Relaxed structures from a DFT study of the reaction Hf(NMe2)4 → Hf(NMe2)3* + NMe2* (dissociative adsorption) on bare InP(110)

They can include metastable forms and reference structures, such as a clean host or a free molecule. Learned potentials proposed many of the starting structures, and made any amorphous part.

A slab (C8H24HfIn30N4P30), relaxed in r2SCAN+rVV10 with the first 24 atoms held:
97
Lattice="12.4857 0 0 0 11.7716 0 0 0 27.5" pbc="T T F"
P 2.082 1.655 6
P 6.243 1.657 6.001
P 10.404 1.655 6
P 2.081 7.543 6.002
P 6.243 7.545 6.001
P 10.405 7.543 6.002
In 0 0.414 6.651
In 4.163 0.413 6.651
In 8.323 0.413 6.651
In 0 6.3 6.651
In 4.162 6.301 6.651
In 8.323 6.301 6.651
In 2.083 2.927 8.23
In 6.243 2.928 8.231
In 10.403 2.927 8.23
In 2.08 8.813 8.234
In 6.243 8.815 8.232
In 10.406 8.813 8.234
P 0 4.403 8.308
P 4.162 4.407 8.311
P 8.323 4.407 8.311
P 0 10.293 8.313
P 4.161 10.292 8.313
P 8.325 10.292 8.313
In 0.001 0.044 10.366
In 4.163 0.045 10.367
In 8.332 0.048 10.363
P 2.082 1.543 10.41
P 6.246 1.536 10.398
P 10.411 1.545 10.404
In 0 5.841 10.445
In 4.158 5.85 10.435
In 8.32 5.864 10.404
P 2.078 7.346 10.367
P 10.407 7.343 10.357
P 6.237 7.352 10.361
In 2.089 8.826 12.448
P 4.176 10.275 12.395
P 8.332 10.274 12.374
P 12.473 10.252 12.379
P 8.321 4.413 12.524
In 6.254 8.806 12.464
In 10.402 8.782 12.468
In 2.07 2.933 12.6
In 6.226 2.936 12.572
In 10.419 2.94 12.589
P 0.001 4.441 12.598
P 4.156 4.429 12.566
In 4.17 0.336 14.093
In 8.307 0.331 14.072
In 12.43 0.311 14.07
In 8.334 6.366 14.127
In 4.258 6.25 14.362
In 12.458 6.254 14.421
P 2.108 7.599 14.65
P 2.043 1.486 14.746
P 6.298 7.676 14.73
P 10.381 7.654 14.739
P 6.245 1.575 14.767
P 10.375 1.556 14.768
H 4.399 3.438 15.722
H 2.705 3.846 15.915
H 0.432 3.47 16.029
H 11.245 4.032 16.113
C 3.697 3.981 16.367
N 4.034 5.404 16.478
C 12.228 4.104 16.593
N 0.208 5.498 16.627
H 6.091 5.058 16.868
H 4.1 8.472 16.882
H 2.994 9.837 16.974
H 10.748 6.181 17.172
Hf 2.18 6.285 17.172
H 3.699 3.491 17.346
C 5.228 5.57 17.313
H 5.484 6.625 17.415
C 11.791 6.268 17.498
H 12.032 7.336 17.466
C 3.401 8.989 17.548
H 12.121 3.69 17.601
N 2.346 8.107 18.007
H 1.614 3.449 18.281
H 5.052 5.145 18.309
H 3.98 9.389 18.393
H 0.867 9.563 18.415
H 11.864 5.912 18.535
C 1.44 8.769 18.917
N 2.241 5.342 18.992
C 1.87 3.955 19.211
H 0.733 8.056 19.346
H 2.695 3.392 19.673
H 1.985 9.236 19.749
H 1.007 3.87 19.89
H 3.007 6.946 20.115
C 2.692 5.913 20.25
H 3.54 5.345 20.659
H 1.896 5.884 21.01

A slab (C8H24HfIn30N4P30), relaxed in r2SCAN+rVV10 with the first 24 atoms held:
97
Lattice="12.4857 0 0 0 11.7716 0 0 0 27.5" pbc="T T F"
P 2.082 1.655 6
P 6.243 1.657 6.001
P 10.404 1.655 6
P 2.081 7.543 6.002
P 6.243 7.545 6.001
P 10.405 7.543 6.002
In 0 0.414 6.651
In 4.163 0.413 6.651
In 8.323 0.413 6.651
In 0 6.3 6.651
In 4.162 6.301 6.651
In 8.323 6.301 6.651
In 2.083 2.927 8.23
In 6.243 2.928 8.231
In 10.403 2.927 8.23
In 2.08 8.813 8.234
In 6.243 8.815 8.232
In 10.406 8.813 8.234
P 0 4.403 8.308
P 4.162 4.407 8.311
P 8.323 4.407 8.311
P 0 10.293 8.313
P 4.161 10.292 8.313
P 8.325 10.292 8.313
In 0.001 0.043 10.366
In 4.163 0.044 10.367
In 8.332 0.049 10.363
P 2.082 1.541 10.409
P 6.246 1.536 10.397
P 10.412 1.545 10.405
In -0.001 5.841 10.445
In 4.157 5.852 10.433
In 8.318 5.864 10.404
P 2.076 7.347 10.368
P 10.405 7.342 10.357
P 6.236 7.353 10.363
P 12.471 10.249 12.377
P 4.176 10.274 12.395
P 8.331 10.277 12.377
P 8.32 4.411 12.522
In 2.09 8.825 12.452
In 6.255 8.808 12.468
In 10.399 8.781 12.467
In 2.067 2.931 12.599
In 6.223 2.937 12.571
In 10.419 2.94 12.59
P 0.001 4.443 12.6
P 4.153 4.43 12.562
In 4.163 0.338 14.089
In 8.301 0.337 14.075
In 12.421 0.304 14.069
In 8.337 6.364 14.126
In 4.261 6.254 14.353
In 12.467 6.258 14.422
P 2.032 1.481 14.743
P 2.114 7.607 14.659
P 6.302 7.673 14.733
P 10.383 7.652 14.737
P 6.237 1.579 14.768
P 10.372 1.558 14.77
H 4.297 3.425 15.606
H 2.631 3.891 15.877
H 0.374 3.466 16.042
H 11.205 4.075 16.145
C 3.643 3.967 16.299
N 4.04 5.369 16.454
C 12.197 4.123 16.61
N 0.214 5.503 16.625
H 6.081 4.912 16.809
H 4.18 8.33 16.924
H 3.16 9.757 17.027
H 10.781 6.248 17.185
Hf 2.2 6.255 17.175
H 3.658 3.433 17.254
C 5.252 5.46 17.274
H 5.561 6.499 17.39
C 11.829 6.307 17.499
H 12.1 7.367 17.454
H 12.093 3.722 17.624
C 3.51 8.88 17.594
N 2.4 8.058 18.037
H 1.619 3.398 18.231
H 5.067 5.027 18.265
H 4.11 9.231 18.445
H 1.008 9.599 18.434
H 11.903 5.957 18.538
C 1.523 8.767 18.938
N 2.252 5.278 18.977
C 1.886 3.884 19.169
H 0.768 8.097 19.352
H 2.718 3.314 19.608
H 2.083 9.195 19.782
H 1.032 3.784 19.856
H 3.003 6.862 20.137
C 2.692 5.826 20.249
H 3.54 5.253 20.652
H 1.892 5.778 21.003

A slab (C8H24HfIn30N4P30), relaxed in r2SCAN+rVV10 with the first 24 atoms held:
97
Lattice="12.4857 0 0 0 11.7716 0 0 0 27.5" pbc="T T F"
P 2.082 1.655 6
P 6.243 1.657 6.001
P 10.404 1.655 6
P 2.081 7.543 6.002
P 6.243 7.545 6.001
P 10.405 7.543 6.002
In 0 0.414 6.651
In 4.163 0.413 6.651
In 8.323 0.413 6.651
In 0 6.3 6.651
In 4.162 6.301 6.651
In 8.323 6.301 6.651
In 2.083 2.927 8.23
In 6.243 2.928 8.231
In 10.403 2.927 8.23
In 2.08 8.813 8.234
In 6.243 8.815 8.232
In 10.406 8.813 8.234
P 0 4.403 8.308
P 4.162 4.407 8.311
P 8.323 4.407 8.311
P 0 10.293 8.313
P 4.161 10.292 8.313
P 8.325 10.292 8.313
In -0.001 0.044 10.367
In 4.165 0.046 10.365
In 8.331 0.045 10.365
P 2.082 1.54 10.408
P 6.247 1.537 10.398
P 10.408 1.543 10.404
In 12.483 5.842 10.444
In 4.158 5.853 10.433
In 8.318 5.864 10.405
P 2.076 7.346 10.361
P 10.405 7.344 10.36
P 6.237 7.355 10.366
In 2.089 8.828 12.439
P 4.177 10.274 12.39
P 8.333 10.28 12.385
P 12.469 10.25 12.379
P 8.319 4.415 12.524
In 6.256 8.81 12.472
In 10.398 8.78 12.473
In 2.068 2.931 12.597
In 6.222 2.94 12.57
In 10.415 2.939 12.587
P 4.153 4.435 12.567
P 12.483 4.435 12.592
In 4.166 0.334 14.087
In 8.304 0.345 14.08
In 12.42 0.307 14.07
In 8.333 6.366 14.132
In 12.461 6.24 14.419
In 4.257 6.263 14.358
P 2.104 7.594 14.629
P 2.035 1.477 14.739
P 10.384 7.647 14.743
P 6.297 7.678 14.742
P 6.234 1.582 14.769
P 10.376 1.568 14.775
H 4.185 3.444 15.491
H 2.56 3.939 15.91
H 0.467 3.492 16.059
C 3.6 3.958 16.261
H 11.297 4.025 16.346
N 4.059 5.336 16.474
N 0.279 5.536 16.61
C 12.333 4.134 16.689
H 6.056 4.671 16.702
H 2.313 10.05 16.856
H 3.667 3.358 17.173
C 5.331 5.324 17.203
Hf 2.262 6.308 17.18
H 5.756 6.326 17.248
H 10.867 6.324 17.192
H 0.806 9.2 17.175
C 11.914 6.329 17.515
H 12.221 7.382 17.526
H 4.469 9.04 17.613
C 1.795 9.41 17.587
H 12.376 3.757 17.717
N 2.534 8.193 17.82
H 5.18 4.946 18.222
C 3.867 8.462 18.329
H 1.983 3.475 18.398
H 11.975 5.938 18.538
H 4.401 7.529 18.541
H 1.669 9.985 18.515
N 2.248 5.474 19.049
C 2.12 4.05 19.314
H 3.829 9.022 19.274
H 3.007 3.652 19.829
H 1.255 3.847 19.962
H 2.362 7.259 20.152
C 2.321 6.184 20.315
H 3.204 5.88 20.896
H 1.44 5.966 20.937

A slab (C8H24HfIn30N4P30), relaxed in r2SCAN+rVV10 with the first 24 atoms held:
97
Lattice="12.4857 0 0 0 11.7716 0 0 0 27.5" pbc="T T F"
P 2.082 1.655 6
P 6.243 1.657 6.001
P 10.404 1.655 6
P 2.081 7.544 6.002
P 6.243 7.545 6.001
P 10.405 7.544 6.002
In 0 0.414 6.65
In 4.163 0.413 6.651
In 8.323 0.413 6.651
In 0 6.3 6.651
In 4.162 6.301 6.651
In 8.323 6.301 6.651
In 2.083 2.927 8.23
In 6.243 2.928 8.231
In 10.403 2.927 8.23
In 2.08 8.813 8.234
In 6.243 8.815 8.232
In 10.406 8.813 8.234
P 0 4.403 8.308
P 4.162 4.407 8.311
P 8.323 4.407 8.311
P 0 10.294 8.313
P 4.161 10.292 8.313
P 8.325 10.292 8.313
In 0.001 0.044 10.366
In 4.163 0.045 10.367
In 8.332 0.049 10.363
P 2.081 1.542 10.409
P 6.246 1.536 10.397
P 10.411 1.545 10.404
In 12.484 5.842 10.445
In 4.157 5.852 10.433
In 8.318 5.864 10.404
P 2.076 7.348 10.368
P 10.405 7.343 10.357
P 6.235 7.354 10.363
P 12.47 10.25 12.377
P 4.176 10.276 12.395
P 8.33 10.278 12.377
P 8.32 4.411 12.521
In 2.09 8.827 12.45
In 6.254 8.809 12.468
In 10.398 8.782 12.468
In 2.066 2.932 12.599
In 6.222 2.938 12.571
In 10.418 2.941 12.589
P 0 4.444 12.6
P 4.152 4.43 12.561
In 4.162 0.34 14.09
In 8.3 0.338 14.075
In 12.421 0.306 14.069
In 8.336 6.363 14.125
In 4.26 6.253 14.353
In 12.465 6.259 14.421
P 2.032 1.483 14.743
P 2.113 7.605 14.654
P 6.301 7.673 14.732
P 10.381 7.653 14.737
P 6.236 1.581 14.768
P 10.371 1.559 14.77
H 4.298 3.426 15.62
H 2.63 3.892 15.884
H 0.375 3.471 16.038
H 11.205 4.079 16.137
C 3.641 3.972 16.308
N 4.036 5.375 16.457
C 12.196 4.127 16.606
N 0.213 5.506 16.626
H 6.077 4.923 16.816
H 4.166 8.364 16.901
H 3.128 9.779 17.006
Hf 2.197 6.267 17.172
H 10.781 6.256 17.183
H 3.654 3.444 17.266
C 5.246 5.472 17.278
H 5.554 6.512 17.39
C 11.828 6.308 17.502
H 12.104 7.368 17.464
H 12.088 3.721 17.618
C 3.494 8.908 17.573
N 2.398 8.075 18.027
H 1.605 3.422 18.243
H 5.061 5.044 18.271
H 4.095 9.271 18.419
H 1.004 9.607 18.449
H 11.897 5.953 18.539
C 1.526 8.773 18.942
N 2.251 5.301 18.979
C 1.874 3.911 19.178
H 0.778 8.097 19.357
H 2.701 3.337 19.623
H 2.093 9.196 19.783
H 1.018 3.82 19.863
H 3.021 6.884 20.127
C 2.699 5.851 20.246
H 3.542 5.272 20.651
H 1.901 5.816 21.003

A slab (C8H24HfIn30N4P30), relaxed in r2SCAN+rVV10 with the first 24 atoms held:
97
Lattice="12.4857 0 0 0 11.7716 0 0 0 27.5" pbc="T T F"
P 2.082 1.655 6
P 6.243 1.657 6.001
P 10.404 1.655 6
P 2.081 7.543 6.002
P 6.243 7.545 6.001
P 10.405 7.543 6.002
In 0 0.414 6.651
In 4.163 0.413 6.651
In 8.323 0.413 6.651
In 0 6.3 6.651
In 4.162 6.301 6.651
In 8.323 6.301 6.651
In 2.083 2.927 8.23
In 6.243 2.928 8.231
In 10.403 2.927 8.23
In 2.08 8.813 8.234
In 6.243 8.815 8.232
In 10.406 8.813 8.234
P 0 4.403 8.308
P 4.162 4.407 8.311
P 8.323 4.407 8.311
P 0 10.293 8.313
P 4.161 10.292 8.313
P 8.325 10.292 8.313
In 4.165 0.018 10.384
In 8.315 0.017 10.393
In 12.479 0.02 10.404
P 2.082 1.509 10.389
P 6.235 1.521 10.4
P 10.4 1.509 10.386
In 0 5.884 10.382
In 4.178 5.873 10.424
In 8.323 5.88 10.391
P 2.088 7.368 10.375
P 6.249 7.379 10.372
P 10.405 7.377 10.378
P 0.034 4.361 12.445
P 8.334 4.355 12.446
In 2.065 8.87 12.438
P 4.148 4.48 12.536
In 6.231 8.774 12.527
In 10.394 8.832 12.494
P 4.176 10.286 12.46
P 8.305 10.29 12.464
P 12.466 10.314 12.48
In 2.145 2.902 12.559
In 10.434 2.88 12.567
In 6.196 2.955 12.558
In 4.203 0.408 14.121
In 8.345 0.421 14.119
In 8.251 6.249 14.071
In 12.378 6.246 14.061
In 0.036 0.226 14.39
In 4.251 6.027 14.594
P 2.019 7.494 14.62
P 10.336 7.483 14.694
P 2.119 1.624 14.758
P 10.436 1.631 14.785
P 6.267 1.657 14.784
P 6.268 7.564 14.753
H 10.834 9.656 16.018
H 1.992 4.587 16.143
N 4.054 4.909 16.339
N 0.112 10.771 16.412
Hf 1.617 9.235 16.538
C 11.213 10.381 16.74
H 10.56 11.262 16.729
C 2.762 4.671 16.917
H 6.06 5.175 16.889
H 5.132 8.661 16.919
H 11.835 7.511 16.978
H 5.106 11.109 16.987
H 3.576 0.211 17.137
N 3.406 9.879 17.131
H 1.555 0.343 17.233
C 5.09 4.949 17.339
H 3.656 7.767 17.264
H 12.374 0.855 17.426
C 0.547 11.751 17.435
H 2.747 3.721 17.476
C 4.197 8.698 17.488
C 4.118 11.095 17.466
H 2.442 5.466 17.625
H 11.164 9.936 17.741
H 5.185 3.974 17.844
C 12.314 7.342 17.948
H 0.096 6.278 18.005
H 4.908 5.702 18.132
N 1 8.186 18.12
H 0.508 11.309 18.441
H 4.283 11.173 18.549
H 4.43 8.691 18.56
H 11.559 7.548 18.718
C 1.591 8.023 19.432
H 1.97 7.002 19.578
H 2.416 8.72 19.574
H 0.845 8.214 20.215

A slab (C8H24HfIn30N4P30), relaxed in r2SCAN+rVV10 with the first 24 atoms held:
97
Lattice="12.4857 0 0 0 11.7716 0 0 0 27.5" pbc="T T F"
P 2.082 1.655 6
P 6.243 1.657 6.001
P 10.404 1.655 6
P 2.081 7.543 6.002
P 6.243 7.545 6.001
P 10.405 7.543 6.002
In 0 0.414 6.651
In 4.163 0.413 6.651
In 8.323 0.413 6.651
In 0 6.3 6.651
In 4.162 6.301 6.651
In 8.323 6.301 6.651
In 2.083 2.927 8.23
In 6.243 2.928 8.231
In 10.403 2.927 8.23
In 2.08 8.813 8.234
In 6.243 8.815 8.232
In 10.406 8.813 8.234
P 0 4.403 8.308
P 4.162 4.407 8.311
P 8.323 4.407 8.311
P 0 10.293 8.313
P 4.161 10.292 8.313
P 8.325 10.292 8.313
P 2.083 7.344 10.342
In 4.183 0.011 10.4
In 8.326 0.013 10.4
In 12.483 0.016 10.402
P 2.092 1.497 10.374
P 6.243 1.517 10.399
P 10.414 1.51 10.388
In 4.186 5.862 10.437
In 8.308 5.879 10.389
In 12.458 5.889 10.38
P 6.241 7.385 10.378
P 10.386 7.386 10.389
P 8.31 4.304 12.407
In 2.094 8.874 12.358
In 2.133 2.924 12.507
P 0.038 4.407 12.461
In 10.397 8.824 12.525
P 4.189 10.293 12.479
P 8.306 10.287 12.476
P 12.473 10.307 12.481
In 6.153 2.91 12.578
In 10.439 2.903 12.556
P 4.144 4.489 12.57
In 6.241 8.754 12.55
In 8.336 6.166 14.045
In 8.284 0.422 14.127
In 12.465 6.312 14.079
In 4.079 0.295 14.298
In 12.443 0.299 14.324
In 4.295 6.051 14.639
P 2.111 7.603 14.587
P 2.03 1.683 14.693
P 6.38 7.494 14.743
P 10.371 7.453 14.725
P 6.185 1.613 14.8
P 10.366 1.66 14.783
H 5.661 10.084 15.924
H 4.44 8.83 15.99
H 11.069 9.506 15.968
Hf 1.952 9.699 16.181
H 2.015 4.887 16.406
N 0.174 10.85 16.37
C 4.775 9.756 16.477
N 3.712 10.77 16.463
N 4.047 5.378 16.609
H 10.578 11.069 16.647
C 11.342 10.283 16.682
H 3.04 3.497 16.761
C 2.905 4.573 16.963
H 6.095 5.533 17.043
H 5.48 3.867 17.11
H 0.065 7.857 17.084
H 1.432 0.591 17.193
H 3.392 0.951 17.227
H 5.055 0.389 17.316
C 5.228 4.923 17.311
C 0.478 0.102 17.393
C 4.012 0.074 17.419
H 12.203 0.891 17.374
H 5.084 9.496 17.494
H 11.333 9.851 17.69
H 1.132 6.687 17.863
C 0.76 7.717 17.92
N 1.868 8.664 17.864
H 2.677 4.674 18.039
H 5.084 5.016 18.401
H 0.492 11.425 18.394
H 3.854 11.51 18.451
H 3.333 7.489 18.81
H 0.187 7.838 18.847
C 2.814 8.448 18.94
H 3.559 9.243 18.968
H 2.299 8.437 19.908

A slab (C8H24HfIn30N4P30), relaxed in r2SCAN+rVV10 with the first 24 atoms held:
97
Lattice="12.4857 0 0 0 11.7716 0 0 0 27.5" pbc="T T F"
P 2.082 1.655 6
P 6.243 1.657 6.001
P 10.404 1.655 6
P 2.081 7.543 6.002
P 6.243 7.545 6.001
P 10.405 7.543 6.002
In 0 0.414 6.651
In 4.163 0.413 6.651
In 8.323 0.413 6.651
In 0 6.3 6.651
In 4.162 6.301 6.651
In 8.323 6.301 6.651
In 2.083 2.927 8.23
In 6.243 2.928 8.231
In 10.403 2.927 8.23
In 2.08 8.813 8.234
In 6.243 8.815 8.232
In 10.406 8.813 8.234
P 0 4.403 8.308
P 4.162 4.407 8.311
P 8.323 4.407 8.311
P 0 10.293 8.313
P 4.161 10.292 8.313
P 8.325 10.292 8.313
In 4.182 0.008 10.403
In 8.324 0.008 10.403
In 12.484 0.011 10.404
P 2.09 1.494 10.376
P 6.244 1.514 10.4
P 10.413 1.507 10.388
In 4.188 5.88 10.412
In 8.307 5.884 10.388
In 12.462 5.892 10.38
P 2.081 7.354 10.352
P 6.244 7.396 10.383
P 10.388 7.387 10.39
P 8.307 4.313 12.407
In 2.101 8.87 12.384
In 2.131 2.925 12.508
In 10.435 2.912 12.548
P 0.038 4.413 12.463
P 4.143 4.478 12.508
In 10.401 8.821 12.527
P 4.19 10.298 12.493
P 8.307 10.277 12.48
P 12.478 10.306 12.49
In 6.156 2.909 12.581
In 6.236 8.75 12.571
In 8.288 0.421 14.119
In 8.33 6.168 14.055
In 12.458 6.311 14.091
In 4.084 0.318 14.299
In 12.453 0.323 14.311
In 4.284 5.991 14.575
P 2.11 7.592 14.624
P 2.037 1.705 14.706
P 10.365 7.456 14.733
P 6.199 1.618 14.805
P 10.366 1.669 14.77
P 6.348 7.463 14.759
H 11.02 9.567 15.919
H 4.416 8.853 15.971
H 5.645 10.096 15.986
H 1.99 4.651 16.193
N 4.085 4.742 16.24
Hf 1.922 9.719 16.185
N 0.146 10.874 16.356
C 4.738 9.76 16.5
N 3.684 10.782 16.475
C 11.299 10.332 16.645
H 10.553 11.134 16.609
H 6.137 4.81 16.673
C 2.82 4.614 16.906
H 0.032 7.906 17.105
H 1.434 0.567 17.22
H 3.39 0.98 17.201
C 5.176 4.694 17.181
H 5.044 0.395 17.311
H 12.214 0.934 17.344
C 0.456 0.114 17.387
C 3.996 0.098 17.414
H 2.743 3.645 17.425
H 5.012 9.47 17.52
H 11.267 9.888 17.646
H 5.2 3.719 17.694
H 2.646 5.4 17.671
N 1.805 8.753 17.911
H 5.115 5.471 17.968
C 0.669 7.843 17.996
H 1.009 6.803 18.073
H 0.422 11.438 18.388
H 3.828 11.558 18.452
H 0.042 8.074 18.866
H 3.456 9.408 19.028
C 2.647 8.681 19.083
H 3.089 7.682 19.189
H 2.068 8.888 19.992

A slab (C8H24HfIn30N4P30), relaxed in r2SCAN+rVV10 with the first 24 atoms held:
97
Lattice="12.4857 0 0 0 11.7716 0 0 0 27.5" pbc="T T F"
P 2.082 1.655 6
P 6.243 1.657 6.001
P 10.404 1.655 6
P 2.081 7.544 6.002
P 6.243 7.545 6.001
P 10.405 7.544 6.002
In 0 0.414 6.65
In 4.163 0.413 6.651
In 8.323 0.413 6.651
In 0 6.3 6.651
In 4.162 6.301 6.651
In 8.323 6.301 6.651
In 2.083 2.927 8.23
In 6.243 2.928 8.231
In 10.403 2.927 8.23
In 2.08 8.813 8.234
In 6.243 8.815 8.232
In 10.406 8.813 8.234
P 0 4.403 8.308
P 4.162 4.407 8.311
P 8.323 4.407 8.311
P 0 10.294 8.313
P 4.161 10.292 8.313
P 8.325 10.292 8.313
In 0 0.036 10.396
In 4.176 0.022 10.383
In 8.312 0.017 10.389
P 2.096 1.513 10.384
P 6.244 1.539 10.414
P 10.391 1.507 10.379
In 8.314 5.871 10.406
In 12.481 5.887 10.37
P 2.092 7.354 10.355
P 6.241 7.373 10.378
P 10.395 7.368 10.373
In 4.176 5.851 10.451
P 0.012 4.304 12.386
In 2.062 8.862 12.404
P 12.466 10.304 12.447
P 8.342 4.415 12.515
In 6.233 8.786 12.518
In 10.405 8.83 12.477
P 4.17 10.287 12.454
P 8.312 10.29 12.458
In 2.141 2.89 12.566
In 10.399 2.865 12.565
In 6.206 2.985 12.574
P 4.145 4.492 12.603
In 12.413 6.173 13.991
In 4.177 0.425 14.102
In 8.32 0.414 14.121
In 8.302 6.335 14.155
In 12.468 0.149 14.403
P 2.036 7.427 14.526
P 2.056 1.571 14.734
In 4.325 6.075 14.671
P 10.467 7.525 14.712
P 10.415 1.616 14.783
P 6.246 1.653 14.786
P 6.304 7.671 14.791
H 2.981 10.288 15.818
H 2.499 4.114 16.2
H 10.518 9.817 16.177
H 4.385 9.381 16.394
N 12.457 10.663 16.434
Hf 0.905 8.692 16.503
H 3.944 3.178 16.576
N 4.182 5.303 16.613
C 3.486 9.919 16.727
C 3.4 4.107 16.817
C 11.041 10.507 16.842
H 10.526 11.474 16.819
H 1.625 0.038 17.138
H 6.028 4.38 17.188
H 5.994 6.158 17.249
H 0.44 5.24 17.328
H 3.793 10.801 17.308
H 0.052 0.802 17.369
C 5.393 5.258 17.405
H 1.888 6.261 17.375
C 0.585 11.615 17.392
N 2.592 9.059 17.482
N 0.047 7.298 17.639
C 0.89 6.119 17.81
H 10.727 6.236 17.81
H 3.081 4.024 17.871
H 10.972 10.131 17.872
H 10.585 7.977 18.046
C 11.227 7.117 18.234
H 4.065 7.843 18.369
H 0.535 11.225 18.415
H 5.142 5.208 18.477
C 3.227 8.493 18.653
H 1.026 5.883 18.874
H 2.51 7.902 19.221
H 11.307 6.968 19.319
H 3.613 9.286 19.306
